Relaxed structures: amorphous SiO2/HfO2 with an oxide layer of 50% Al and 50% Sr

Each slab has the added oxide between SiO2 below and HfO2 above. Learned potentials melted, quenched and relaxed it. DFT then relaxed only its middle, for up to 12 steps.

A slab (Al4Hf24O106Si24Sr4), relaxed in r2SCAN:
162
Lattice="10.5 0 0 0 10.5 0 0 0 29" pbc="T T F"
O 4.816 9.271 5.303
O 5.303 1.534 5.43
O 2.946 6.941 5.527
O 7.318 10.379 5.515
O 1.127 8.597 5.618
O 5.71 4.229 5.731
Si 5.718 0.02 5.877
O 1.994 0.681 5.947
O 5.503 6.865 6.011
Si 4.252 7.87 6.019
O 0.053 6.23 6.094
O 7.854 5.862 6.229
Si 1.434 7.113 6.213
O 9.991 10.393 6.221
Si 5.011 2.874 6.312
O 3.381 3.003 6.278
O 0.699 2.908 6.387
Si 1.025 9.971 6.446
Si 8.499 0.38 6.527
O 8.59 2.023 6.504
Si 6.28 5.552 6.518
Si 2.096 2.129 6.703
Si 9.253 5.872 7.062
Si 9.8 2.844 7.234
O 5.594 0.103 7.5
O 3.852 8.416 7.486
O 9.397 4.352 7.6
O 1.685 7.072 7.832
O 5.571 2.79 7.856
O 1.512 9.627 7.976
O 8.112 10.235 7.97
O 6.005 5.307 8.119
O 2.183 1.842 8.307
O 9.069 6.907 8.325
Si 2.499 8.381 8.368
O 10.091 1.973 8.571
Si 6.66 10.375 8.682
Si 5.738 3.947 8.995
Si 0.996 1.761 9.435
O 6.201 9.079 9.527
O 6.569 1.042 9.797
O 7.146 3.485 9.782
Si 8.983 7.588 9.813
O 9.137 9.213 9.849
O 4.43 3.948 9.915
O 2.872 8.38 9.897
O 0.724 0.359 10.197
Si 7.486 2.06 10.614
O 1.35 2.781 10.644
O 10.373 7.179 10.613
O 7.583 7.284 10.61
Si 9.812 10.33 10.793
O 8.869 1.182 10.95
Si 6.435 8.46 11.03
O 3.331 5.992 11.056
Si 3.345 7.594 11.216
Si 4.146 4.646 11.345
O 4.89 7.968 11.525
O 5.626 4.884 11.965
Si 0.417 7.902 11.979
O 7.058 2.587 12.093
O 10.295 9.428 12.118
Si 1.556 3.231 12.206
O 8.405 4.952 12.215
O 2.046 7.917 12.198
O 6.963 9.366 12.211
O 3.184 3.728 12.299
O 0.585 4.549 12.311
Si 6.98 4.165 12.535
Si 9.834 5.301 12.973
O 10.232 6.922 13.107
O 1.416 2.245 13.447
O 6.779 4.151 14.117
O 9.611 4.941 14.521
Sr 6.531 9.87 14.48
Sr 3.578 2.669 14.767
Al 7.982 4.906 15.114
O 5.726 1.508 15.196
Sr 10.205 0.695 15.475
O 7.562 6.509 15.606
Sr 10.114 7.266 15.747
O 4.552 6.882 15.847
O 8.358 9.698 16.044
Al 6.308 2.856 16.107
O 1.04 9.4 16.12
O 7.94 3.622 16.279
O 4.919 3.939 16.266
O 1.533 5.771 16.412
Al 6.119 6.694 16.556
Al 3.05 6.633 16.658
O 6.281 8.093 17.687
O 2.82 3.06 17.84
O 2.987 8.099 17.776
O 9.991 0.333 17.932
O 10.081 3.065 17.895
O 6.409 5.506 17.929
O 6.357 0.1 18.026
O 3.033 0.172 18.018
O 6.441 2.828 17.987
O 9.792 5.563 17.987
O 9.926 8.253 17.967
Hf 8.238 9.503 18.04
Hf 1.183 4.373 18.118
O 3.27 5.589 18.11
Hf 1.209 9.435 18.07
Hf 4.665 4.063 18.285
Hf 8.288 4.098 18.288
Hf 4.68 9.443 18.375
Hf 6.474 1.47 19.533
Hf 2.855 1.613 19.489
Hf 10.036 1.618 19.513
Hf 9.883 6.9 19.507
Hf 6.439 6.785 19.564
Hf 2.941 6.883 19.623
O 8.092 7.968 19.586
O 4.647 2.604 19.704
O 8.249 2.689 19.72
O 1.228 7.968 19.653
O 1.214 2.78 19.75
O 4.7 7.973 19.773
O 1.199 0.212 19.917
O 8.216 0.177 19.886
O 1.234 5.449 19.859
O 4.734 0.114 20.008
O 4.805 5.375 20.027
O 8.141 5.424 19.968
O 2.962 1.31 21.632
O 6.458 1.306 21.633
O 9.963 1.305 21.638
O 2.965 6.559 21.64
O 6.46 6.556 21.642
O 9.96 6.555 21.642
O 2.957 4.033 21.834
O 6.458 4.032 21.834
O 9.963 4.029 21.833
O 2.958 9.284 21.837
O 6.461 9.278 21.832
O 9.96 9.28 21.829
Hf 1.21 5.144 22.127
Hf 4.709 5.146 22.127
Hf 8.212 5.145 22.124
Hf 1.209 10.396 22.119
Hf 4.711 10.393 22.12
Hf 8.209 10.394 22.119
Hf 2.959 2.557 23.219
Hf 6.458 2.558 23.217
Hf 9.96 2.559 23.22
Hf 2.959 7.809 23.224
Hf 6.461 7.807 23.224
Hf 9.96 7.812 23.221
O 1.217 1.263 23.592
O 4.711 1.263 23.591
O 8.203 1.266 23.589
O 4.706 3.704 23.648
O 8.211 3.705 23.644
O 1.216 6.516 23.596
O 4.71 6.513 23.601
O 8.212 6.515 23.597
O 1.206 8.957 23.646
O 4.711 8.953 23.645
O 8.211 8.957 23.645
O 1.208 3.703 23.652

A slab (Al4Hf24O106Si24Sr4), relaxed in r2SCAN:
162
Lattice="10.5 0 0 0 10.5 0 0 0 29" pbc="T T F"
O 3.835 1.949 5.411
O 5.42 7.312 5.409
O 4.566 9.791 5.493
O 7.179 9.641 5.571
O 4.214 4.76 5.658
O 2.009 0.063 5.844
O 2.869 7.014 5.948
O 0.617 8.298 5.901
O 9.753 10.49 5.902
O 0.619 5.64 6.037
Si 5.799 8.831 5.976
Si 3.579 0.453 6.054
Si 4.319 6.324 6.153
O 7.817 1.751 6.26
Si 3.627 3.347 6.256
Si 8.202 0.136 6.383
O 2.006 3.444 6.434
Si 0.658 9.84 6.399
O 9.778 3.491 6.545
Si 1.352 7.005 6.497
Si 0.667 4.243 6.867
Si 8.435 2.931 7.245
O 3.978 0.544 7.632
O 5.976 8.555 7.569
O 4.425 3.103 7.652
O 7.401 4.099 7.768
O 4.625 6.351 7.756
O 0.725 9.852 8.008
O 8.092 10.269 7.977
O 1.272 7.04 8.13
Si 4.677 1.736 8.491
O 0.771 4.534 8.465
O 8.822 2.155 8.611
Si 5.634 7.336 8.582
O 6.238 1.427 8.815
Si 7.788 0.97 9.026
O 6.863 6.361 9.031
Si 7.088 4.781 9.197
Si 1.206 5.841 9.287
Si 1.168 9.984 9.544
O 2.73 9.619 9.797
O 0.966 1.062 9.921
O 5.822 4.095 9.874
O 4.968 8.041 9.878
O 4.118 2.098 9.989
O 2.381 5.205 10.196
O 8.263 4.709 10.292
O 0.212 8.888 10.314
O 8.097 0.508 10.481
O 10.467 6.151 10.46
Si 3.728 8.725 10.748
Si 5.051 3.103 10.878
O 10.197 3.212 10.983
Si 0.776 2 11.222
Si 10.002 7.736 11.171
Si 9.52 4.634 11.251
O 2.794 7.526 11.255
O 8.463 7.732 11.459
Si 2.63 4.442 11.631
O 2.023 2.939 11.688
O 6.074 2.29 11.807
O 4.212 4.155 11.803
O 4.427 9.558 11.939
Sr 7.01 9.799 11.989
O 0.505 0.911 12.374
O 0.38 7.687 12.607
O 9.317 5.045 12.758
O 2.058 5.361 12.845
Al 2.178 7.144 12.806
Sr 7.139 6.278 13.261
Si 6.321 2.101 13.416
O 7.819 1.515 13.598
Si 0.891 0.608 13.938
O 5.277 1.021 13.955
O 2.946 8.139 13.965
O 6.185 3.587 14.076
Hf 4.107 9.825 14.089
O 2.466 0.555 14.173
O 8.74 8.114 14.225
Si 10.356 8.111 14.188
O 6.067 8.766 14.176
O 0.261 9.659 14.357
O 0.025 1.752 14.709
Sr 0.352 4.481 14.804
O 5.032 6.132 14.786
Al 8.804 1.627 15.033
O 0.582 6.98 15.039
Hf 5.019 4.426 15.441
Hf 7.366 8.755 15.587
O 8.526 3.141 15.917
O 3.121 4.092 15.873
O 8.267 0.159 15.976
O 4.135 9.579 16.117
Sr 2.841 7.262 16.209
O 7.672 6.984 16.434
O 5.994 4.744 17.22
O 0.928 2.138 17.33
O 1.25 5.175 17.364
Al 3.217 10.374 17.374
O 6.385 1.864 17.543
O 1.85 9.232 17.473
O 3.518 1.644 17.595
Hf 2.387 3.417 17.623
Hf 7.702 3.574 17.645
O 6.805 9.147 17.585
Hf 7.855 0.397 17.983
Al 8.142 6.793 18.088
O 8.825 5.12 18.325
O 4.417 7.058 18.526
O 9.706 7.448 18.534
O 8.783 2.183 18.616
O 9.639 10.299 18.65
O 4.237 10.24 18.88
Hf 5.046 1.773 19.007
O 3.974 3.735 18.983
Hf 0.26 5.578 18.986
Hf 5.471 8.696 19.016
Hf 0.62 8.896 18.96
Hf 0.176 1.665 19.051
Hf 5.255 5.279 19.073
O 6.873 6.969 19.405
O 1.163 3.605 19.492
O 6.566 3.655 19.533
O 1.479 0.193 19.611
O 6.627 0.185 19.595
O 1.498 7.088 19.559
O 0.233 1.85 21.175
O 5.479 1.865 21.173
O 0.237 5.353 21.176
O 5.482 5.355 21.174
O 0.23 8.858 21.169
O 5.481 8.853 21.166
O 2.758 1.859 21.373
O 8.007 1.859 21.368
O 2.76 5.357 21.369
O 8.012 5.353 21.363
O 2.758 8.858 21.361
O 8.004 8.855 21.373
Hf 1.642 0.107 21.655
Hf 6.895 0.107 21.655
Hf 1.645 3.608 21.661
Hf 6.891 3.608 21.658
Hf 1.645 7.108 21.653
Hf 6.894 7.102 21.655
Hf 4.228 8.857 22.75
Hf 4.229 1.859 22.759
Hf 9.479 1.855 22.757
Hf 4.23 5.358 22.759
Hf 9.478 5.353 22.756
Hf 9.481 8.854 22.754
O 0.272 0.102 23.129
O 5.521 0.109 23.122
O 0.271 3.603 23.131
O 5.522 3.61 23.133
O 0.272 7.109 23.123
O 5.522 7.108 23.126
O 3.081 0.106 23.18
O 8.332 0.108 23.182
O 3.081 3.611 23.19
O 8.331 3.608 23.185
O 3.081 7.111 23.18
O 8.332 7.1 23.182

A slab (Al4Hf24O106Si24Sr4), relaxed in r2SCAN:
162
Lattice="10.5 0 0 0 10.5 0 0 0 29" pbc="T T F"
O 3.696 0.195 5.432
O 1.957 2.213 5.47
O 0.95 10.071 5.519
O 6.264 9.827 5.632
O 7.103 7.134 5.805
O 8.821 9.131 5.815
Si 2.177 0.62 5.892
O 6.562 4.452 5.9
O 9.173 5.46 5.896
O 1.336 4.87 5.986
O 0.394 7.495 6.147
O 3.919 3.954 6.244
Si 5.102 0.3 6.288
Si 2.313 3.588 6.336
Si 7.601 5.665 6.342
Si 7.304 8.705 6.26
Si 10.387 9.056 6.303
O 5.554 1.892 6.408
Si 0.138 5.901 6.497
Si 5.445 3.518 6.702
O 2.238 0.575 7.5
O 10.259 9.547 7.845
O 4.855 10.169 7.772
O 2.057 3.175 7.883
O 6.982 8.707 7.873
O 7.612 5.646 7.965
O 0.058 5.784 8.111
O 5.776 3.847 8.292
Si 1.889 1.726 8.568
Si 5.565 8.991 8.638
O 4.657 7.613 8.678
O 0.335 1.472 8.964
Si 6.919 4.729 9.096
Si 10.296 10.442 9.174
O 8.697 0.044 9.503
Si 0.836 6.012 9.529
O 7.885 3.497 9.591
O 2.53 6.116 9.597
O 2.883 1.5 9.836
O 0.347 7.483 9.913
Si 3.651 7.263 10.044
O 6.118 9.656 10.073
O 6.493 5.541 10.386
O 0.631 9.941 10.39
O 0.17 5.044 10.649
O 2.676 8.487 10.608
Si 7.601 10.236 10.648
Si 1.046 8.504 10.93
Si 8.052 2.739 10.998
O 7.318 1.288 11.236
O 9.618 2.676 11.347
O 1.722 3.241 11.317
O 4.646 7.25 11.348
Si 2.55 1.889 11.379
Si 0.256 3.796 11.684
O 8.183 9.275 11.77
O 4.744 4.422 11.915
Si 6.268 4.929 11.884
O 7.346 3.715 12.133
O 1.839 0.708 12.168
O 3.951 2.073 12.211
O 0.499 8.324 12.401
Sr 4.019 9.966 12.375
O 6.481 6.141 12.923
Si 5.183 7.173 12.961
Al 9.448 9.011 12.972
Si 4.239 3.437 13.138
O 0.173 4.026 13.276
O 5.749 8.632 13.435
O 9.9 0.057 13.634
Al 1.09 0.309 13.734
O 2.899 3.956 13.862
O 4.029 6.738 13.912
Sr 7.243 1.888 14.262
O 5.365 3.399 14.25
O 8.967 7.975 14.344
O 2.356 9.717 14.342
Al 1.383 3.342 14.433
O 4.918 0.518 14.545
O 1.686 1.628 14.78
Al 5.863 9.56 14.95
O 7.541 10.006 15.314
Sr 9.344 5.432 15.423
Hf 3.226 0.234 15.725
Sr 4.314 5.335 15.677
Si 8.722 8.888 15.671
O 7.906 3.442 15.854
O 0.785 3.999 15.894
O 4.698 9.187 16.201
O 10.14 9.257 16.375
O 7.86 7.927 16.739
O 2.834 1.685 17.426
O 2.461 9.645 17.378
O 5.425 6.743 17.505
O 10.032 6.763 17.526
O 9.634 1.81 17.632
O 5.859 4.201 17.59
O 2.748 4.301 17.644
O 5.918 1.676 17.67
Hf 7.752 3.122 17.731
Hf 0.744 3.266 17.734
O 9.496 4.28 17.719
O 2.508 7.127 17.689
Hf 0.748 8.337 17.859
Hf 4.225 8.311 17.962
Hf 4.299 3.089 18.161
Si 7.706 8.364 18.296
O 6.321 9.179 18.481
O 8.873 9.375 18.728
Hf 2.479 0.471 19.108
Hf 5.937 5.664 19.127
Hf 9.663 0.639 19.214
Hf 2.546 5.734 19.209
Hf 9.59 5.703 19.151
Hf 5.918 0.504 19.251
O 0.838 4.589 19.322
O 7.705 4.603 19.289
O 0.801 9.854 19.259
O 4.152 9.864 19.331
O 7.732 7.146 19.411
O 7.768 1.571 19.594
O 0.904 1.89 19.575
O 4.284 4.532 19.61
O 4.261 1.816 19.718
O 0.792 7.137 19.691
O 4.253 7.106 19.718
O 2.53 0.699 21.324
O 6.034 0.699 21.325
O 9.533 0.698 21.326
O 2.537 5.949 21.325
O 6.039 5.949 21.321
O 9.534 5.948 21.323
O 2.538 3.226 21.524
O 6.04 3.227 21.521
O 9.537 3.226 21.523
O 2.537 8.477 21.519
O 6.036 8.476 21.516
O 9.537 8.476 21.519
Hf 0.786 2.114 21.81
Hf 4.289 2.116 21.809
Hf 7.787 2.114 21.811
Hf 0.787 7.365 21.806
Hf 4.286 7.365 21.804
Hf 7.787 7.364 21.804
Hf 2.538 4.7 22.911
Hf 6.04 4.704 22.909
Hf 9.537 4.7 22.911
Hf 6.035 9.949 22.908
Hf 2.535 9.952 22.909
Hf 9.535 9.951 22.909
O 0.784 0.746 23.283
O 4.284 0.747 23.281
O 7.785 0.747 23.285
O 0.786 3.554 23.338
O 4.29 3.556 23.335
O 7.788 3.557 23.335
O 0.788 5.996 23.279
O 4.289 5.997 23.278
O 7.787 6 23.282
O 0.786 8.805 23.331
O 4.287 8.805 23.332
O 7.784 8.806 23.328

A slab (Al4Hf24O106Si24Sr4), relaxed in r2SCAN:
162
Lattice="10.5 0 0 0 10.5 0 0 0 29" pbc="T T F"
O 8.274 3.358 5.311
O 6.327 1.685 5.392
O 5.627 4.313 5.626
O 10.084 5.055 5.72
O 4.597 10.316 5.752
O 1.891 0.118 5.851
Si 6.782 3.162 5.882
O 0.167 2.249 6.025
Si 9.652 3.538 6.166
O 1.067 7.062 6.173
O 9.02 7.674 6.192
O 9.786 10.264 6.152
Si 5.993 0.391 6.32
O 7.184 9.766 6.254
O 3.271 8.268 6.392
O 3.303 5.57 6.467
Si 10.114 6.482 6.53
Si 3.222 9.884 6.472
Si 0.534 0.724 6.554
Si 8.67 9.215 6.682
Si 4.653 4.762 6.891
Si 2.508 6.942 6.884
O 6.888 3.154 7.51
O 4.352 3.371 7.728
O 9.363 3.619 7.75
O 5.704 0.952 7.843
O 5.41 5.811 7.857
O 3.261 10.345 8.024
O 9.987 6.098 8.122
O 0.81 0.624 8.184
Si 5.638 2.513 8.317
O 8.748 9.251 8.304
O 2.224 7.022 8.477
Si 9.175 4.836 8.788
O 6.569 7.898 8.802
Si 2.168 0.381 9.073
O 7.698 5.417 9.052
Si 6.348 6.304 9.057
Si 7.756 8.794 9.456
O 5.774 2.718 9.883
Si 2.014 7.826 9.901
O 2.078 9.477 9.97
O 2.38 1.59 10.088
O 7.02 10.1 10.051
O 9.7 4.382 10.226
O 5.624 6.148 10.489
O 0.608 7.539 10.646
O 8.528 7.983 10.619
O 3.225 7.283 10.842
O 4.963 0.669 11.318
Si 5.227 2.311 11.344
Si 4.722 7.103 11.408
Si 6.125 10.026 11.377
Si 2.315 2.426 11.499
Si 9.892 8.216 11.509
O 5.267 8.647 11.515
O 3.806 3.055 11.613
O 1.153 3.512 11.594
O 9.295 2.159 11.658
Si 9.977 3.654 11.669
O 10.038 9.789 11.847
O 6.321 2.604 12.454
O 7.152 10.121 12.617
O 2.105 1.389 12.741
O 4.833 6.456 12.881
O 9.751 7.407 12.911
Sr 3.056 9.694 12.934
Hf 9.073 0.707 12.957
O 9.573 4.496 12.956
O 2.482 7.423 13.68
Sr 7.389 5.219 13.954
O 10.373 1.592 14.092
Al 6.119 1.966 14.09
O 5.023 0.599 14.234
Si 3.961 7.082 14.175
Si 1.464 1.694 14.291
O 7.636 7.846 14.403
Si 9.264 7.888 14.411
Sr 1.211 5.304 14.501
O 4.709 8.504 14.514
O 7.67 1.137 14.595
O 9.726 9.441 14.626
Hf 6.426 9.546 14.602
O 1.998 3.015 14.923
O 5.961 3.429 14.942
O 1.792 0.236 15.05
O 4.027 6.013 15.342
O 9.924 6.869 15.474
Al 0.345 10.03 15.89
O 7.203 5.255 16.414
O 6.594 10.089 16.411
Sr 3.852 0.213 16.555
Al 5.992 3.966 16.572
O 9.857 0.689 16.745
Hf 7.852 1.149 16.892
O 1.681 6.067 17.026
O 0.738 8.906 17.16
Hf 3.618 6.452 17.302
O 6.148 2.309 17.418
O 4.684 4.592 17.538
Hf 10.461 6.99 17.546
O 5.676 7.372 17.529
O 3.31 8.456 17.635
Al 7.226 6.522 17.655
O 8.887 2.71 17.839
O 8.489 7.828 17.776
O 1.979 0.713 18.206
O 9.642 5.427 18.36
Hf 0.187 1.599 18.471
O 7.704 0.322 18.72
O 4.897 10.413 18.713
O 7.019 5.412 19.096
Hf 5.038 8.477 19.118
Hf 1.701 9.36 19.083
Hf 5.631 1.598 19.328
O 4.063 6.319 19.339
Hf 8.736 4.051 19.358
Hf 8.686 9.181 19.358
O 10.35 0.022 19.502
Hf 5.159 4.744 19.527
O 0.103 8.017 19.541
O 4.175 2.861 19.673
O 10.425 2.971 19.894
O 6.959 8.304 19.928
O 6.984 2.959 19.96
O 3.293 8.586 20.047
O 1.766 4.243 21.548
O 5.267 4.247 21.549
O 1.766 9.492 21.543
O 5.267 9.495 21.545
O 8.757 9.496 21.545
O 8.758 4.247 21.55
O 1.769 1.717 21.739
O 5.271 1.719 21.745
O 8.768 1.72 21.742
O 1.768 6.966 21.741
O 5.268 6.968 21.745
O 8.767 6.969 21.743
Hf 0.019 2.832 22.031
Hf 3.519 2.832 22.03
Hf 7.018 2.837 22.034
Hf 0.019 8.08 22.027
Hf 3.52 8.081 22.028
Hf 7.018 8.086 22.031
Hf 1.769 0.244 23.126
Hf 5.269 0.246 23.13
Hf 8.767 0.247 23.129
Hf 1.768 5.495 23.131
Hf 5.269 5.496 23.134
Hf 8.767 5.497 23.134
O 0.017 4.201 23.502
O 3.518 4.201 23.504
O 7.016 4.203 23.512
O 0.016 9.451 23.496
O 3.518 9.45 23.499
O 7.016 9.452 23.506
O 0.02 1.392 23.555
O 3.518 1.391 23.556
O 7.019 1.394 23.557
O 0.019 6.643 23.556
O 3.518 6.643 23.558
O 7.02 6.645 23.559

A slab (Al4Hf24O106Si24Sr4), relaxed in r2SCAN:
162
Lattice="10.5 0 0 0 10.5 0 0 0 29" pbc="T T F"
O 10.432 10.447 5.153
O 2.629 0.649 5.254
O 0.204 5.222 5.251
O 7.85 9.579 5.276
O 0.784 2.546 5.431
O 2.8 4.302 5.371
O 8.093 5.905 5.442
O 5.471 4.987 5.483
O 6.049 7.687 5.636
O 9.876 7.841 5.605
Si 1.084 0.961 5.735
O 5.212 10.276 5.65
Si 1.238 4.073 5.832
Si 9.383 9.387 5.846
Si 6.55 6.152 5.949
O 4.524 2.376 5.966
Si 9.622 6.257 5.952
Si 6.425 9.243 6.034
Si 4.026 0.804 6.122
Si 4.257 4.004 6.066
O 1.032 0.646 7.322
O 1.184 4.244 7.444
O 6.723 6.075 7.544
O 9.28 9.691 7.451
O 4.113 4.438 7.623
O 9.85 6.064 7.57
O 6.734 9.429 7.636
O 3.598 0.367 7.656
Si 2.177 0.593 8.445
Si 8.024 10.09 8.4
O 7.815 1.216 8.49
Si 0.467 5.274 8.464
O 2.757 2.236 8.754
O 5.628 2.714 8.77
Si 4.061 3.229 8.846
Si 6.286 6.472 9.022
O 5.087 7.578 9.079
O 1.567 6.243 9.182
Si 6.919 2.128 9.461
O 7.916 3.382 9.694
O 10.24 4.562 9.72
O 8.493 9.539 9.828
O 1.579 0.174 9.881
O 7.593 6.997 9.852
O 5.793 5.268 9.957
O 10.122 1.994 10.151
Si 9.361 3.401 10.379
O 3.962 3.686 10.432
O 0.286 8.065 10.491
Si 4.63 8.21 10.507
Si 1.595 7.069 10.593
O 4.787 9.801 10.565
O 6.45 1.305 10.736
O 3.031 7.893 10.731
Si 9.517 8.971 10.947
Si 0.58 0.993 10.966
Si 5.127 4.55 11.229
Si 7.338 7.218 11.449
Si 5.457 0.383 11.636
O 5.758 7.643 11.599
O 10.215 10.268 11.644
O 1.467 6.18 11.922
O 9.03 3.623 11.975
O 6.322 3.66 11.987
O 8.521 8.2 11.974
O 1.268 1.66 12.224
O 7.556 5.884 12.33
O 4.233 1.024 12.42
O 4.4 5.248 12.435
Si 7.676 4.29 12.628
O 6.536 10.155 12.58
Sr 3.086 3.085 12.943
Sr 2.203 10.011 13.111
Hf 1.473 6.332 13.907
O 3.184 7.729 14.106
O 7.821 4.186 14.242
O 0.504 8.034 14.248
Al 6.721 9.758 14.188
O 10.451 5.098 14.287
Sr 5.198 5.998 14.559
O 5.548 8.583 14.636
Sr 9.887 2.107 14.677
O 2.769 4.98 14.755
Al 8.908 5.467 14.989
O 7.741 0.253 15.112
O 2.71 2.348 15.205
O 8.001 6.931 15.17
Si 4 8.661 15.158
O 3.456 10.166 15.197
O 0.776 0.181 15.266
Al 0.248 9.045 15.61
Hf 2.378 0.896 16.526
Hf 2.283 3.998 16.499
O 3.967 7.92 16.599
O 9.016 5.035 16.739
O 9.282 9.039 16.656
O 0.812 2.425 16.811
O 8.756 2.159 16.893
O 1.143 5.79 16.906
O 6.281 2.031 17.036
O 6.448 5.615 17.02
O 1.361 8.656 16.983
Hf 7.621 0.385 17.145
Hf 7.694 7.379 17.088
O 6.559 9.064 17.095
O 3.525 5.337 17.408
Hf 7.491 3.745 17.496
Al 2.413 7.085 17.606
O 3.309 2.605 17.653
O 3.887 0.146 17.889
Hf 10.287 5.476 18.443
Hf 4.906 8.973 18.394
Hf 10.408 9.031 18.439
Hf 4.931 1.952 18.539
Hf 10.198 2.062 18.466
O 9.116 7.23 18.485
O 9.042 0.229 18.583
Hf 5.058 5.733 18.59
O 1.044 0.342 18.825
O 5.858 3.81 18.804
O 8.872 3.722 18.913
O 1.003 3.826 18.95
O 3.714 7.396 18.886
O 6.276 0.346 18.951
O 1.086 7.221 18.954
O 6.382 7.329 19.005
O 5.022 9.167 20.442
O 10.365 1.948 20.643
O 10.365 5.591 20.585
O 5.095 5.677 20.619
O 10.342 9 20.604
O 5.174 2.084 20.747
O 2.44 5.588 20.749
O 2.362 9.05 20.69
O 2.38 1.932 20.835
Hf 6.366 0.245 20.983
Hf 1.54 3.795 20.977
O 7.635 5.288 21.039
Hf 1.333 7.25 20.995
Hf 1.251 0.246 21.059
Hf 6.576 7.115 21.166
O 7.611 9.14 21.21
O 7.685 1.656 21.635
Hf 6.487 3.593 22.125
Hf 3.85 9.023 22.104
Hf 9.214 5.474 22.223
Hf 3.969 5.724 22.258
Hf 9.272 8.815 22.261
Hf 3.902 1.837 22.357
Hf 9.447 2.136 22.356
O 3.126 3.8 22.427
O 0.21 3.799 22.502
O 5.198 7.553 22.54
O 5.145 0.06 22.552
O 0.019 7.226 22.565
O 2.706 7.341 22.593
O 2.595 0.183 22.666
O 10.118 0.211 22.709
O 8.079 7.166 22.684
O 5.658 5.079 23.044
O 8.297 3.746 23.065
O 5.427 2.527 23.364

A slab (Al4Hf24O106Si24Sr4), relaxed in r2SCAN:
162
Lattice="10.5 0 0 0 10.5 0 0 0 29" pbc="T T F"
O 8.019 7.15 5.317
O 6.321 9.27 5.423
O 5.318 6.712 5.569
O 4.869 4.063 5.71
O 8.17 0.663 5.773
O 5.598 1.404 5.944
Si 6.573 7.713 5.895
O 0.346 6.641 5.965
O 3.066 2.214 6.122
Si 6.651 0.181 6.209
O 2.818 5.676 6.216
Si 4.449 5.534 6.31
O 0.367 1.914 6.361
Si 4.62 2.615 6.442
Si 9.285 6.987 6.356
O 8.524 3.012 6.542
Si 9.27 1.555 6.638
O 1.88 10.378 6.688
Si 1.857 1.486 6.92
Si 1.638 6.504 6.966
O 9.398 8.479 7.008
O 8.886 5.684 7.238
O 2.342 7.92 7.286
O 6.735 7.722 7.515
Si 8.494 4.187 7.654
O 6.513 10.289 7.808
O 4.791 5.529 7.905
Si 1.972 9.331 7.921
O 9.37 0.597 7.961
O 4.869 2.918 8.044
Si 9.541 9.507 8.264
O 7.057 4.287 8.355
O 1.124 5.967 8.433
O 2.27 1.735 8.507
Si 6.81 8.898 8.625
O 9.59 3.572 8.682
Si 5.484 4.293 8.699
O 0.569 9.319 8.757
O 3.149 9.835 8.913
O 8.333 9.007 9.229
Si 3.05 0.815 9.573
O 4.581 1.113 9.886
O 5.898 9.193 9.935
Si 0.999 6.055 10.12
Si 9.621 3.518 10.296
O 5.517 4.011 10.295
Si 5.656 0.201 10.68
O 0.309 4.559 10.72
O 10.478 7.141 10.657
O 6.805 1.436 10.832
O 9.972 2.031 10.812
O 8.114 3.799 10.898
O 2.408 6.117 10.93
O 2.266 0.841 10.973
Si 6.653 3.096 11.106
O 5.194 10.18 12.105
Si 10.037 1.345 12.283
Sr 3.82 7.878 12.252
O 9.77 10.309 12.348
Si 2.396 1.264 12.523
O 6.141 3.175 12.621
Sr 10.101 8.064 12.726
O 3.423 2.457 12.845
O 0.961 1.928 12.91
Sr 1.76 4.642 12.899
O 9 2.144 13.294
O 2.498 10.314 13.287
Sr 6.676 0.882 13.615
Al 4.715 3.403 13.588
O 1.859 6.966 13.796
O 4.189 5.024 13.895
O 5.603 7.384 14.371
O 8.246 6.976 14.585
Si 9.303 2.907 14.701
O 10.112 4.347 14.678
O 7.404 9.504 14.859
Si 2.922 10.182 14.868
O 4.547 10.156 14.935
O 7.812 3.584 14.974
Si 6.989 7.948 15.018
O 5.102 2.703 15.13
Al 4.825 6 15.2
Si 1.968 7.279 15.379
O 2.178 8.898 15.487
O 2.621 1.032 15.71
O 9.879 1.891 15.814
Hf 8.635 5.368 15.75
O 6.405 5.42 16.146
O 3.328 6.592 16.095
O 0.546 6.909 16.137
O 6.779 1.274 16.193
Hf 4.492 1.187 16.387
Al 7.043 10.046 16.617
Hf 6.597 3.197 16.745
O 6.858 8.076 16.666
O 8.518 3.777 17.255
O 5.426 10.198 17.534
O 8.525 10.383 17.628
O 1.115 0.196 17.737
Hf 10.057 1.293 17.713
O 4.803 2.635 17.688
O 8.726 6.133 17.722
O 1.745 5.255 17.958
O 4.763 5.272 18
Hf 0.252 6.703 18.162
Hf 6.346 6.667 18.151
Al 3.276 6.395 18.307
O 2.005 7.753 18.549
O 4.614 7.649 18.615
O 10.321 2.932 18.94
O 6.807 3.229 18.933
Hf 8.524 4.354 19.2
O 10.107 8.318 19.157
O 6.958 8.232 19.288
Hf 1.417 9.558 19.312
Hf 4.792 3.818 19.392
Hf 5.155 9.477 19.373
Hf 1.535 3.977 19.483
Hf 8.465 9.509 19.482
O 3.08 2.821 19.575
O 10.302 5.444 19.822
O 6.925 5.586 19.797
O 3.291 10.262 19.765
O 6.774 0.186 19.933
O 10.166 0.287 19.854
O 3.237 5.442 19.935
O 1.514 4.263 21.519
O 5.01 4.264 21.522
O 8.519 4.267 21.521
O 1.51 9.514 21.514
O 5.019 9.515 21.515
O 8.514 9.517 21.514
O 1.518 1.542 21.702
O 5.013 1.543 21.707
O 8.515 1.542 21.708
O 1.515 6.788 21.712
O 5.014 6.791 21.71
O 8.513 6.791 21.71
Hf 3.264 0.425 21.993
Hf 6.764 0.425 21.996
Hf 10.266 0.423 21.994
Hf 3.264 5.672 22.004
Hf 6.763 5.675 22.001
Hf 10.264 5.672 22.004
Hf 1.517 3.007 23.1
Hf 5.013 3.008 23.103
Hf 8.517 3.008 23.101
Hf 1.514 8.258 23.099
Hf 5.015 8.259 23.098
Hf 8.514 8.262 23.099
O 3.264 1.855 23.528
O 6.764 1.861 23.524
O 10.268 1.858 23.521
O 3.26 4.298 23.478
O 6.765 4.301 23.472
O 10.269 4.301 23.479
O 3.267 7.108 23.53
O 6.763 7.111 23.528
O 10.262 7.111 23.527
O 3.262 9.549 23.461
O 6.766 9.554 23.47
O 10.264 9.552 23.469
